Relaxed structures from a DFT study of interstitial H in amorphous In-Ga-Zn oxide (In:Ga:Zn = 2:1:1)

They can include metastable forms and reference structures, such as a clean host or a free molecule. Learned potentials proposed many of the starting structures, and made any amorphous part.

A periodic cell (Ga18HIn36O99Zn18, charge +1), relaxed in r2SCAN:
172
Lattice="12.9428 0 0 0 12.9428 0 0 0 12.9428" pbc="T T T"
O 4.447 3.164 -0.001
O 3.255 5.772 0.022
O 8.744 11.634 0.003
O 1.795 2.632 0.203
O 9.125 4.089 0.182
O 6.914 8.887 0.242
O 2.384 12.525 0.448
O 10.103 1 0.537
In 12.334 9.303 0.533
In 3.597 1.328 0.822
O 10.017 8.749 0.766
Zn 5.44 10.101 0.758
O 12.211 3.007 0.877
In 1.342 6.349 0.942
Zn 6.982 7.122 0.904
Zn 8.444 9.925 0.894
In 4.915 4.921 1.111
O 3.613 9.53 1.287
O 11.155 11.297 1.333
O 6.031 11.795 1.393
Zn 2.557 11.192 1.815
Ga 0.883 2.89 1.928
Zn 9.374 12.348 1.907
In 7.051 2.049 1.977
Ga 8.717 4.572 1.963
O 12.452 7.688 1.955
In 10.82 2.08 2.143
O 10.722 5.194 2.084
O 5.441 6.84 2.077
O 0.763 10.308 2.062
O 6.725 4.18 2.221
O 8.284 6.402 2.229
In 10.289 7.258 2.22
O 0.996 4.725 2.284
O 5.054 1.693 2.38
O 2.371 2.03 2.734
Ga 12.332 11.542 2.696
O 8.988 2.893 2.771
O 3.773 4.709 2.842
O 2.272 7.074 2.821
O 8.381 10.628 2.783
O 7.8 0.31 2.877
In 4.131 8.2 2.999
Ga 6.724 11.604 3.072
O 0.321 0.073 3.18
Zn 12.118 4.662 3.338
In 0.922 8.645 3.283
O 10.559 0.357 3.378
O 12.419 2.724 3.448
O 3.079 12.11 3.44
O 5.467 9.836 3.456
Ga 2.153 5.32 3.612
In 6.364 5.777 3.681
Ga 2.003 0.576 3.821
In 4.258 2.978 3.813
O 11.614 10.498 4.023
O 10.173 7.794 4.256
In 9.58 10.065 4.419
In 8.852 1.014 4.569
O 0.117 5.739 4.612
O 2.783 9.237 4.589
O 5.041 7.166 4.715
In 12.13 0.99 4.82
In 4.142 10.968 4.843
O 6.045 12.097 4.769
Zn 6.199 8.714 4.948
O 5.425 4.391 5.107
O 7.91 5.457 5.104
O 0.198 8.59 5.148
O 2.529 4.482 5.192
Zn 11.743 7.216 5.194
O 7.254 2.241 5.271
O 1.283 1.335 5.426
O 4.062 1.736 5.443
Zn 8.724 7.165 5.463
O 7.984 9.112 5.456
O 8.804 11.964 5.512
Zn 5.826 0.944 5.559
O 10.411 1.828 5.706
Ga 12.453 10.287 5.783
Ga 7.065 3.969 5.935
O 12.59 12.137 6.048
In 4.146 5.796 6.233
Ga 2.093 8.652 6.269
O 5.404 9.905 6.348
Ga 0.717 5.605 6.385
O 10.695 9.894 6.395
O 3.112 11.924 6.416
In 2.498 2.776 6.513
O 2.19 6.788 6.48
In 7.139 11.058 6.575
Zn 1.369 12.651 6.643
Zn 10.131 11.751 6.931
O 12.158 6.625 7.002
O 0.798 9.751 7.169
O 9.011 7.39 7.391
O 5.976 12.862 7.415
Ga 10.002 1.824 7.499
O 5.372 6.969 7.506
O 0.929 4.157 7.553
O 3.718 4.184 7.664
O 6.899 4.407 7.741
Ga 4.09 12.761 7.734
Ga 5.014 8.799 7.837
O 3.209 8.988 7.789
Ga 9.645 9.084 7.759
O 10.619 0.2 7.999
O 2.723 1.18 7.986
Zn 12.777 8.136 8.015
O 8.7 10.656 8.045
O 8.224 1.83 8.05
O 10.427 3.439 8.207
In 7.263 6.602 8.369
Zn 5.287 3.604 8.663
Zn 10.565 6.457 8.773
Ga 6.974 0.765 8.856
Zn 8.529 3.705 8.879
Zn 2.312 4.822 8.872
O 11.001 8.572 8.896
O 6.438 9.171 8.866
O 12.919 1.694 8.972
In 2.091 10.303 8.995
O 3.881 11.542 9.049
In 12.225 3.745 9.167
O 0.375 11.5 9.349
O 5.577 1.813 9.436
O 8.917 5.613 9.395
Ga 1.736 1.507 9.52
In 11.824 0.036 9.618
O 12.192 5.779 9.602
O 0.841 8.583 9.659
Zn 8.731 10.982 10.028
O 7.579 12.602 10.226
H 9.201 0.44 10.312
O 1.528 3.21 10.345
O 6.642 6.781 10.348
In 12.168 9.896 10.268
O 2.437 5.903 10.391
O 4.674 4.211 10.484
O 10.632 11.318 10.472
O 9.988 0.903 10.673
O 7.772 3.379 10.744
O 2.286 0.416 10.84
In 0.514 6.864 10.873
In 6.494 8.97 10.944
O 8.652 9.173 10.885
In 4.076 12.105 11.011
In 4.692 6.227 11.074
O 11.284 3.385 11.21
O 4.479 8.242 11.245
O 2.469 10.697 11.21
In 5.846 2.549 11.442
In 8.013 5.407 11.376
O 11.687 8.332 11.629
O 12.618 0.393 11.694
O 5.631 10.829 11.74
In 2.795 4.058 11.794
Ga 9.86 8.201 11.857
Ga 1.233 12.14 11.896
In 9.231 2.313 11.998
In 0.042 2.403 11.963
O 4.962 0.638 12.138
O 9.671 6.418 12.166
O 12.829 10.832 12.152
In 2.952 9.02 12.29
O 0.148 5.448 12.434
In 10.822 12.239 12.402
In 6.878 12.489 12.441
O 6.294 5.682 12.636
O 1.219 8.057 12.677
In 11.12 4.887 12.777
O 7.325 1.652 12.854

A periodic cell (Ga18HIn36O99Zn18, charge +1), relaxed in HSE06:
172
Lattice="12.9428 0 0 0 12.9428 0 0 0 12.9428" pbc="T T T"
O 3.256 5.743 0.023
O 8.732 11.65 0.017
O 1.794 2.638 0.169
O 9.148 4.085 0.168
O 6.912 8.892 0.262
O 2.396 12.525 0.439
O 10.101 1.005 0.54
In 12.343 9.289 0.533
In 3.601 1.331 0.805
O 10.001 8.73 0.783
Zn 5.441 10.105 0.782
O 12.219 2.985 0.864
In 1.358 6.336 0.929
Zn 6.973 7.121 0.912
Zn 8.446 9.935 0.908
In 4.918 4.913 1.104
O 3.608 9.525 1.292
O 11.15 11.297 1.328
O 6.04 11.802 1.403
Zn 2.549 11.191 1.813
Ga 0.884 2.892 1.899
Ga 8.728 4.581 1.94
Zn 9.371 12.367 1.912
In 7.051 2.063 1.973
O 12.451 7.707 1.961
In 10.817 2.092 2.136
O 10.736 5.206 2.061
O 5.434 6.823 2.083
O 0.754 10.299 2.077
O 6.725 4.185 2.206
O 8.297 6.397 2.218
In 10.297 7.256 2.232
O 1.007 4.721 2.269
O 5.054 1.711 2.361
O 2.364 2.018 2.692
O 8.99 2.911 2.745
Ga 12.321 11.524 2.695
O 3.771 4.691 2.83
O 2.277 7.069 2.809
O 8.383 10.656 2.8
O 7.793 0.344 2.893
In 4.134 8.188 3.004
Ga 6.738 11.639 3.076
O 0.298 0.066 3.163
Zn 12.131 4.662 3.324
In 0.938 8.633 3.275
O 10.543 0.388 3.377
O 12.413 2.723 3.432
O 3.057 12.107 3.445
O 5.444 9.825 3.455
Ga 2.155 5.315 3.603
In 6.358 5.763 3.674
Ga 1.978 0.577 3.78
In 4.259 2.975 3.799
O 11.574 10.528 4.037
O 10.182 7.786 4.258
In 9.567 10.075 4.432
In 8.857 1.016 4.581
O 0.137 5.739 4.6
O 2.791 9.229 4.591
O 5.052 7.155 4.708
In 12.131 0.988 4.803
In 4.142 10.965 4.824
O 6.037 12.094 4.764
Zn 6.187 8.723 4.95
O 5.426 4.393 5.096
O 7.896 5.463 5.094
O 0.198 8.627 5.123
O 2.535 4.493 5.187
Zn 11.774 7.226 5.186
O 7.269 2.239 5.287
O 1.293 1.353 5.388
O 4.079 1.771 5.44
O 7.984 9.117 5.441
Zn 8.73 7.166 5.46
O 8.783 11.975 5.532
Zn 5.829 0.945 5.565
O 10.422 1.798 5.717
Ga 12.445 10.303 5.781
Ga 7.064 3.972 5.92
O 12.633 12.144 6.011
In 4.155 5.803 6.229
Ga 2.098 8.661 6.271
Ga 0.739 5.611 6.376
O 5.409 9.908 6.355
O 10.692 9.907 6.411
O 3.143 11.93 6.394
In 2.51 2.788 6.497
O 2.208 6.798 6.46
In 7.127 11.058 6.574
Zn 1.407 12.674 6.591
O 12.193 6.634 6.987
Zn 10.092 11.747 6.963
O 0.793 9.744 7.166
O 8.967 7.401 7.394
O 5.971 12.861 7.428
Ga 10.022 1.804 7.51
O 0.934 4.155 7.539
O 5.384 6.984 7.498
O 3.726 4.193 7.65
O 6.906 4.397 7.728
Ga 4.086 12.749 7.734
Ga 5.008 8.808 7.849
O 3.202 9.001 7.797
Ga 9.632 9.076 7.754
O 10.669 0.19 7.998
O 2.71 1.178 7.965
Zn 12.761 8.147 8.017
O 8.68 10.642 8.049
O 8.248 1.802 8.068
O 10.439 3.421 8.207
In 7.255 6.563 8.361
Zn 5.287 3.607 8.661
Zn 10.556 6.472 8.836
Ga 6.978 0.76 8.867
Zn 8.538 3.683 8.882
Zn 2.316 4.786 8.884
O 10.977 8.562 8.902
O 6.375 9.23 8.918
O 12.913 1.702 9.046
In 2.069 10.294 9.007
O 3.833 11.562 9.06
In 12.221 3.747 9.162
O 5.596 1.824 9.441
O 8.905 5.598 9.387
O 0.353 11.472 9.375
Ga 1.748 1.501 9.515
In 11.828 0.025 9.642
O 12.204 5.773 9.6
O 0.817 8.579 9.671
Zn 8.725 10.974 10.041
O 7.583 12.607 10.239
H 9.195 0.444 10.336
O 1.59 3.208 10.319
O 6.637 6.779 10.33
In 12.154 9.889 10.291
O 2.447 5.901 10.392
O 4.688 4.22 10.488
O 10.631 11.321 10.498
O 9.98 0.912 10.685
O 2.27 0.395 10.83
O 7.774 3.381 10.759
In 0.536 6.851 10.866
O 8.632 9.175 10.919
In 6.48 8.971 10.965
In 4.063 12.091 11.02
In 4.701 6.222 11.081
O 11.326 3.395 11.202
O 2.472 10.679 11.217
O 4.493 8.218 11.313
In 5.849 2.542 11.438
In 8.002 5.41 11.362
O 11.668 8.345 11.645
O 12.611 0.379 11.713
In 2.817 4.048 11.784
O 5.618 10.836 11.755
In 0.046 2.386 11.949
Ga 9.846 8.2 11.88
Ga 1.23 12.128 11.9
In 9.212 2.302 12.013
O 4.955 0.634 12.123
O 9.668 6.408 12.125
O 12.839 10.817 12.167
In 2.953 9.018 12.304
O 0.13 5.481 12.439
In 10.813 12.242 12.416
In 6.866 12.485 12.447
O 6.297 5.683 12.631
O 1.233 8.042 12.676
In 11.122 4.889 12.755
O 7.313 1.648 12.859
O 4.456 3.159 12.929

A periodic cell (Ga18In36O99Zn18), relaxed in r2SCAN:
171
Lattice="12.9428 0 0 0 12.9428 0 0 0 12.9428" pbc="T T T"
O 8.736 11.62 0.024
O 1.819 2.661 0.196
O 9.161 4.002 0.151
O 7 8.881 0.16
In 12.357 9.3 0.522
O 2.421 12.529 0.453
O 10.071 0.974 0.62
O 10.002 8.701 0.698
Zn 5.493 10.074 0.725
In 3.618 1.341 0.826
O 12.225 2.973 0.882
In 1.391 6.328 0.905
Zn 7.015 7.125 0.862
Zn 8.494 9.925 0.93
In 4.96 4.917 1.111
O 3.666 9.512 1.263
O 11.201 11.267 1.281
O 6.069 11.757 1.405
Zn 2.626 11.18 1.796
Ga 0.89 2.895 1.929
Ga 8.741 4.558 1.907
Zn 9.391 12.353 1.92
In 7.082 2.049 2.017
O 12.435 7.715 1.964
O 0.828 10.306 2.027
O 10.735 5.196 2.06
O 5.494 6.853 2.068
In 10.814 2.088 2.17
O 6.752 4.195 2.229
O 8.302 6.39 2.209
In 10.294 7.264 2.23
O 0.976 4.737 2.279
O 5.07 1.722 2.392
Ga 12.388 11.539 2.636
O 2.378 2.033 2.716
O 9 2.923 2.793
O 3.744 4.716 2.777
O 2.276 7.078 2.797
O 8.445 10.618 2.822
O 7.814 0.299 2.916
In 4.15 8.188 2.985
O 0.341 0.082 3.147
Ga 6.76 11.571 3.089
Zn 12.114 4.678 3.345
In 0.933 8.658 3.267
O 10.567 0.351 3.402
O 5.488 9.829 3.441
O 3.111 12.115 3.423
O 12.412 2.738 3.466
Ga 2.142 5.331 3.602
In 6.477 5.832 3.684
Ga 2.024 0.573 3.801
In 4.258 3.027 3.812
O 11.691 10.488 3.959
O 10.134 7.795 4.271
In 9.642 10.064 4.504
In 8.867 0.929 4.638
O 0.119 5.742 4.631
O 2.814 9.227 4.574
O 5.06 7.167 4.7
In 12.146 0.974 4.809
In 4.165 10.965 4.832
O 6.068 12.082 4.771
Zn 6.202 8.725 4.943
O 2.617 4.441 5.122
O 5.476 4.42 5.06
O 0.246 8.582 5.143
O 7.924 5.57 5.242
Zn 11.726 7.285 5.187
O 7.286 2.245 5.255
O 1.301 1.349 5.39
O 4.085 1.766 5.439
Zn 5.837 0.943 5.518
O 7.959 9.158 5.47
O 8.839 11.932 5.61
Zn 8.753 7.322 5.686
Ga 12.481 10.331 5.736
O 10.434 1.715 5.788
Ga 7.091 3.976 5.915
O 12.604 12.183 6.059
In 4.143 5.791 6.188
Ga 2.093 8.643 6.252
Ga 0.64 5.67 6.429
O 2.175 6.77 6.445
O 10.808 9.843 6.365
O 5.407 9.907 6.355
O 3.097 11.92 6.371
In 2.485 2.788 6.484
In 7.175 11.013 6.649
Zn 1.374 12.697 6.672
O 12.083 6.687 7.008
Zn 10.2 11.511 7.047
O 0.833 9.796 7.131
O 5.939 12.891 7.378
O 0.897 4.179 7.523
O 5.342 6.933 7.514
Ga 9.981 1.678 7.559
O 3.677 4.205 7.638
O 8.864 7.544 7.638
O 6.87 4.34 7.736
Ga 4.073 12.754 7.681
Ga 5.027 8.771 7.821
O 3.22 8.959 7.777
O 2.679 1.152 7.933
Zn 12.601 8.33 7.922
O 8.182 1.791 8.034
O 10.433 0.024 8.189
O 10.432 3.293 8.244
O 8.665 10.766 8.217
In 7.222 6.44 8.35
Zn 5.219 3.64 8.657
Zn 10.563 6.487 8.746
Ga 6.829 0.853 8.825
Ga 9.153 9.061 8.75
O 6.46 9.195 8.833
O 12.933 1.661 8.931
Zn 8.546 3.626 8.875
Zn 2.273 4.839 8.851
O 10.952 8.586 8.986
In 2.1 10.289 8.971
O 3.888 11.538 9.003
In 12.215 3.715 9.172
O 0.401 11.511 9.338
O 5.421 1.86 9.41
O 8.948 5.508 9.368
Ga 1.752 1.488 9.503
O 12.172 5.748 9.583
O 0.82 8.575 9.589
In 11.869 0.043 9.692
Zn 9.053 12.137 9.778
O 1.549 3.192 10.313
O 6.652 6.74 10.319
In 12.213 9.885 10.29
O 7.294 12.755 10.261
O 2.424 5.902 10.379
O 4.678 4.234 10.489
O 10.66 11.231 10.509
O 8.715 8.817 10.608
O 7.755 3.317 10.728
O 2.33 0.409 10.818
O 10.051 0.73 10.787
In 0.5 6.863 10.831
In 6.54 8.996 10.899
In 4.137 12.106 10.955
In 4.719 6.235 11.081
O 11.344 3.346 11.193
O 4.524 8.25 11.227
O 2.533 10.694 11.181
In 8.038 5.352 11.347
In 5.844 2.515 11.436
O 11.742 8.278 11.645
O 5.65 10.81 11.738
O 12.697 0.358 11.753
In 2.813 4.065 11.767
Ga 9.92 8.097 11.813
In 9.225 2.195 11.949
Ga 1.298 12.119 11.9
In 0.081 2.374 11.97
O 12.934 10.775 12.133
O 4.957 0.626 12.15
O 9.71 6.329 12.154
In 2.98 9.016 12.268
O 0.175 5.434 12.413
In 10.79 12.265 12.388
In 6.883 12.487 12.454
O 6.343 5.666 12.63
O 1.259 8.038 12.662
In 11.153 4.826 12.767
O 7.317 1.646 12.889
O 4.464 3.169 12.93
O 3.309 5.782 12.938

A periodic cell (Ga18In36O99Zn18), relaxed in HSE06:
171
Lattice="12.9428 0 0 0 12.9428 0 0 0 12.9428" pbc="T T T"
O 8.725 11.636 0.037
O 9.189 3.989 0.147
O 1.821 2.669 0.169
O 6.994 8.885 0.174
O 2.439 12.528 0.444
In 12.363 9.293 0.524
O 10.065 0.98 0.634
O 9.973 8.677 0.711
Zn 5.49 10.08 0.736
In 3.624 1.344 0.809
O 12.233 2.952 0.876
In 1.422 6.304 0.884
Zn 7.007 7.124 0.871
Zn 8.494 9.936 0.939
In 4.97 4.9 1.101
O 3.663 9.508 1.263
O 11.21 11.262 1.266
O 6.081 11.76 1.41
Zn 2.619 11.181 1.797
Ga 0.892 2.899 1.907
Ga 8.753 4.565 1.892
Zn 9.384 12.372 1.932
In 7.086 2.058 2.011
O 10.745 5.209 2.047
O 12.417 7.749 1.979
O 0.826 10.299 2.047
O 5.486 6.836 2.073
In 10.81 2.103 2.168
O 6.753 4.194 2.216
O 8.309 6.382 2.205
In 10.295 7.264 2.244
O 0.988 4.736 2.268
O 5.072 1.742 2.37
Ga 12.383 11.524 2.632
O 2.372 2.022 2.679
O 9.001 2.938 2.777
O 3.748 4.694 2.758
O 2.284 7.071 2.781
O 8.448 10.644 2.835
O 7.806 0.328 2.936
In 4.157 8.182 2.986
O 0.32 0.079 3.135
Ga 6.771 11.598 3.092
Zn 12.124 4.678 3.34
In 0.948 8.639 3.256
O 10.552 0.384 3.406
O 5.468 9.824 3.442
O 3.091 12.113 3.429
O 12.405 2.738 3.456
Ga 2.158 5.325 3.584
In 6.474 5.82 3.674
Ga 2.003 0.576 3.767
In 4.269 3.024 3.8
O 11.656 10.523 3.968
O 10.137 7.797 4.276
In 9.638 10.069 4.513
O 0.118 5.749 4.626
O 2.826 9.218 4.576
In 8.871 0.934 4.653
O 5.071 7.158 4.689
In 12.146 0.975 4.795
In 4.164 10.963 4.818
O 6.059 12.081 4.766
Zn 6.188 8.736 4.946
O 5.479 4.423 5.045
O 2.626 4.458 5.112
O 0.249 8.62 5.117
O 7.914 5.574 5.227
Zn 11.747 7.302 5.181
O 7.3 2.246 5.276
O 1.311 1.369 5.358
O 4.099 1.798 5.432
Zn 5.84 0.946 5.528
O 7.956 9.168 5.454
O 8.823 11.94 5.622
Zn 8.749 7.33 5.688
Ga 12.479 10.349 5.729
O 10.444 1.681 5.806
Ga 7.089 3.985 5.904
O 12.64 12.194 6.03
In 4.145 5.799 6.179
Ga 2.094 8.652 6.253
Ga 0.647 5.681 6.422
O 2.181 6.781 6.431
O 5.416 9.913 6.368
O 10.814 9.862 6.365
O 3.123 11.927 6.353
In 2.497 2.802 6.466
In 7.176 11.01 6.638
Zn 1.407 12.722 6.625
O 12.101 6.701 7
O 0.827 9.789 7.13
Zn 10.17 11.505 7.066
O 5.933 12.893 7.39
O 0.902 4.182 7.505
O 5.342 6.942 7.497
Ga 9.993 1.665 7.576
O 3.681 4.213 7.622
O 8.816 7.556 7.643
O 6.874 4.345 7.724
Ga 4.071 12.743 7.683
Ga 5.02 8.773 7.827
O 3.214 8.973 7.783
O 2.675 1.156 7.916
Zn 12.578 8.345 7.926
O 8.198 1.778 8.053
O 10.446 0.013 8.214
O 10.444 3.28 8.25
O 8.642 10.753 8.223
In 7.205 6.434 8.351
Zn 5.219 3.651 8.653
Ga 6.832 0.852 8.83
Zn 10.562 6.488 8.781
Ga 9.123 9.05 8.77
Zn 8.551 3.621 8.875
Zn 2.274 4.819 8.853
O 6.424 9.189 8.873
O 12.929 1.657 8.977
O 10.925 8.58 9.001
In 2.078 10.278 8.981
O 3.85 11.552 9.012
In 12.217 3.71 9.173
O 5.442 1.877 9.414
O 8.936 5.508 9.357
O 0.38 11.482 9.36
Ga 1.761 1.479 9.495
O 12.186 5.738 9.576
O 0.795 8.571 9.602
In 11.877 0.03 9.715
Zn 9.063 12.144 9.792
O 1.592 3.182 10.292
O 6.639 6.721 10.312
In 12.2 9.877 10.316
O 7.306 12.766 10.268
O 2.418 5.893 10.383
O 4.683 4.242 10.489
O 10.665 11.238 10.543
O 8.697 8.806 10.627
O 7.76 3.321 10.746
O 2.316 0.387 10.807
O 10.063 0.743 10.813
In 0.505 6.852 10.826
In 6.524 8.991 10.92
In 4.126 12.092 10.961
In 4.724 6.227 11.095
O 11.394 3.355 11.189
O 2.544 10.676 11.183
In 8.03 5.355 11.33
O 4.531 8.227 11.285
In 5.848 2.508 11.429
In 2.832 4.048 11.747
O 11.727 8.286 11.664
O 5.646 10.815 11.74
O 12.697 0.342 11.772
Ga 9.908 8.088 11.831
Ga 1.299 12.106 11.903
In 9.205 2.184 11.968
In 0.086 2.352 11.966
O 4.954 0.62 12.132
O 9.707 6.31 12.121
O 0.023 10.746 12.142
In 2.975 9.014 12.278
O 0.155 5.466 12.423
In 10.774 12.281 12.404
In 6.874 12.483 12.453
O 6.35 5.664 12.629
O 1.273 8.018 12.668
In 11.156 4.824 12.752
O 7.306 1.639 12.892
O 4.474 3.159 12.911
O 3.317 5.745 12.931

A periodic cell (Ga18HIn36O99Zn18, charge +1), relaxed in r2SCAN:
172
Lattice="12.9428 0 0 0 12.9428 0 0 0 12.9428" pbc="T T T"
O 8.748 11.615 0.011
O 9.174 4.01 0.146
O 1.838 2.645 0.193
O 7.013 8.893 0.234
O 2.466 12.505 0.42
In 12.352 9.297 0.523
O 10.095 0.97 0.609
O 10.002 8.686 0.693
In 3.638 1.343 0.832
Zn 5.486 10.09 0.787
O 12.243 2.98 0.875
In 1.4 6.319 0.906
Zn 7.035 7.12 0.895
Zn 8.526 9.937 0.949
In 4.977 4.93 1.096
O 3.656 9.516 1.286
O 11.202 11.256 1.281
O 6.073 11.786 1.411
Zn 2.619 11.188 1.805
Ga 0.905 2.893 1.926
Ga 8.763 4.554 1.908
Zn 9.406 12.37 1.91
In 7.093 2.057 1.992
O 12.435 7.715 1.964
O 0.828 10.308 2.021
O 10.748 5.193 2.054
O 5.503 6.849 2.083
In 10.836 2.088 2.157
O 6.769 4.201 2.214
O 8.318 6.384 2.227
In 10.307 7.26 2.24
O 0.989 4.733 2.281
O 5.089 1.718 2.392
Ga 12.392 11.544 2.633
O 2.398 2.034 2.711
O 9.018 2.916 2.794
O 3.77 4.72 2.773
O 2.273 7.075 2.801
O 8.458 10.645 2.817
O 7.83 0.319 2.909
In 4.14 8.179 2.99
O 0.357 0.084 3.135
Ga 6.783 11.607 3.08
Zn 12.122 4.668 3.343
In 0.924 8.659 3.262
O 10.591 0.352 3.391
O 5.473 9.831 3.429
O 3.119 12.117 3.431
O 12.434 2.73 3.457
Ga 2.166 5.323 3.59
In 6.483 5.823 3.691
Ga 2.035 0.578 3.797
In 4.27 3.023 3.804
O 11.712 10.483 3.961
O 10.144 7.797 4.28
In 9.669 10.076 4.477
In 8.896 0.973 4.61
O 0.1 5.732 4.64
O 2.804 9.227 4.569
O 5.064 7.169 4.718
In 12.164 0.972 4.804
In 4.159 10.955 4.831
O 6.079 12.078 4.77
Zn 6.225 8.725 4.89
O 2.623 4.436 5.116
O 5.483 4.418 5.063
O 0.243 8.57 5.145
Zn 11.727 7.259 5.197
O 7.297 2.245 5.252
O 7.912 5.59 5.278
O 1.319 1.338 5.393
O 4.093 1.76 5.43
O 7.967 9.199 5.41
Zn 5.845 0.953 5.516
O 8.876 11.965 5.579
Zn 8.748 7.36 5.68
O 10.458 1.726 5.783
Ga 12.47 10.331 5.75
Ga 7.1 3.967 5.909
O 12.614 12.183 6.056
In 4.141 5.784 6.18
Ga 2.037 8.629 6.221
O 5.444 9.883 6.347
Ga 0.641 5.645 6.426
O 2.172 6.757 6.445
O 10.793 9.841 6.372
O 3.119 11.888 6.413
In 2.499 2.781 6.48
In 7.195 11.063 6.534
Zn 1.394 12.676 6.651
O 12.084 6.663 7.024
Zn 10.176 11.503 7.045
O 0.802 9.792 7.139
O 5.953 12.885 7.366
Ga 9.994 1.661 7.547
O 0.914 4.156 7.519
O 5.37 6.947 7.541
O 3.692 4.212 7.631
O 8.718 7.632 7.626
O 6.874 4.295 7.737
Ga 4.948 8.723 7.716
O 3.168 8.963 7.732
Ga 4.094 12.757 7.707
O 2.715 1.152 7.942
Zn 12.627 8.299 7.928
O 8.196 1.773 8.03
O 10.424 0.002 8.191
O 8.591 10.725 8.2
O 10.451 3.266 8.255
In 7.255 6.333 8.318
Zn 5.209 3.603 8.653
Ga 9.214 9.066 8.735
Ga 6.845 0.835 8.821
Zn 2.276 4.836 8.844
Zn 10.623 6.447 8.8
O 0.008 1.641 8.92
Zn 8.579 3.588 8.888
O 10.961 8.518 8.99
O 5.966 9.555 9.044
In 2.11 10.294 8.966
O 3.983 11.519 9.039
In 12.24 3.685 9.17
H 5.491 10.409 9.152
O 8.98 5.502 9.342
O 0.419 11.506 9.345
O 5.438 1.84 9.414
Ga 1.766 1.483 9.498
O 12.236 5.715 9.593
O 0.834 8.565 9.589
In 11.874 0.033 9.681
Zn 9.052 12.118 9.775
O 7.285 12.71 10.244
O 1.563 3.186 10.31
O 6.65 6.818 10.254
In 12.237 9.876 10.29
O 2.462 5.904 10.366
O 4.709 4.229 10.483
O 10.664 11.202 10.48
O 8.691 8.833 10.59
O 7.777 3.332 10.723
O 2.331 0.392 10.807
O 10.052 0.707 10.781
In 0.536 6.856 10.839
In 6.557 8.95 11.038
In 4.116 12.11 11.021
In 4.716 6.232 11.053
O 11.346 3.331 11.192
O 2.53 10.673 11.164
In 8.047 5.362 11.335
O 4.556 8.224 11.346
In 5.867 2.515 11.433
O 11.742 8.284 11.639
O 12.701 0.354 11.743
In 2.833 4.05 11.768
Ga 9.92 8.108 11.802
O 5.647 10.803 11.773
In 9.26 2.199 11.943
Ga 1.292 12.113 11.893
In 0.092 2.367 11.972
O 9.723 6.331 12.108
O 12.929 10.776 12.134
O 4.976 0.638 12.161
In 2.977 9.024 12.297
O 0.189 5.428 12.41
In 10.798 12.249 12.376
In 6.897 12.483 12.45
O 6.361 5.709 12.599
O 1.257 8.032 12.662
In 11.165 4.829 12.758
O 7.344 1.644 12.869
O 4.491 3.174 12.929
O 3.309 5.766 12.936
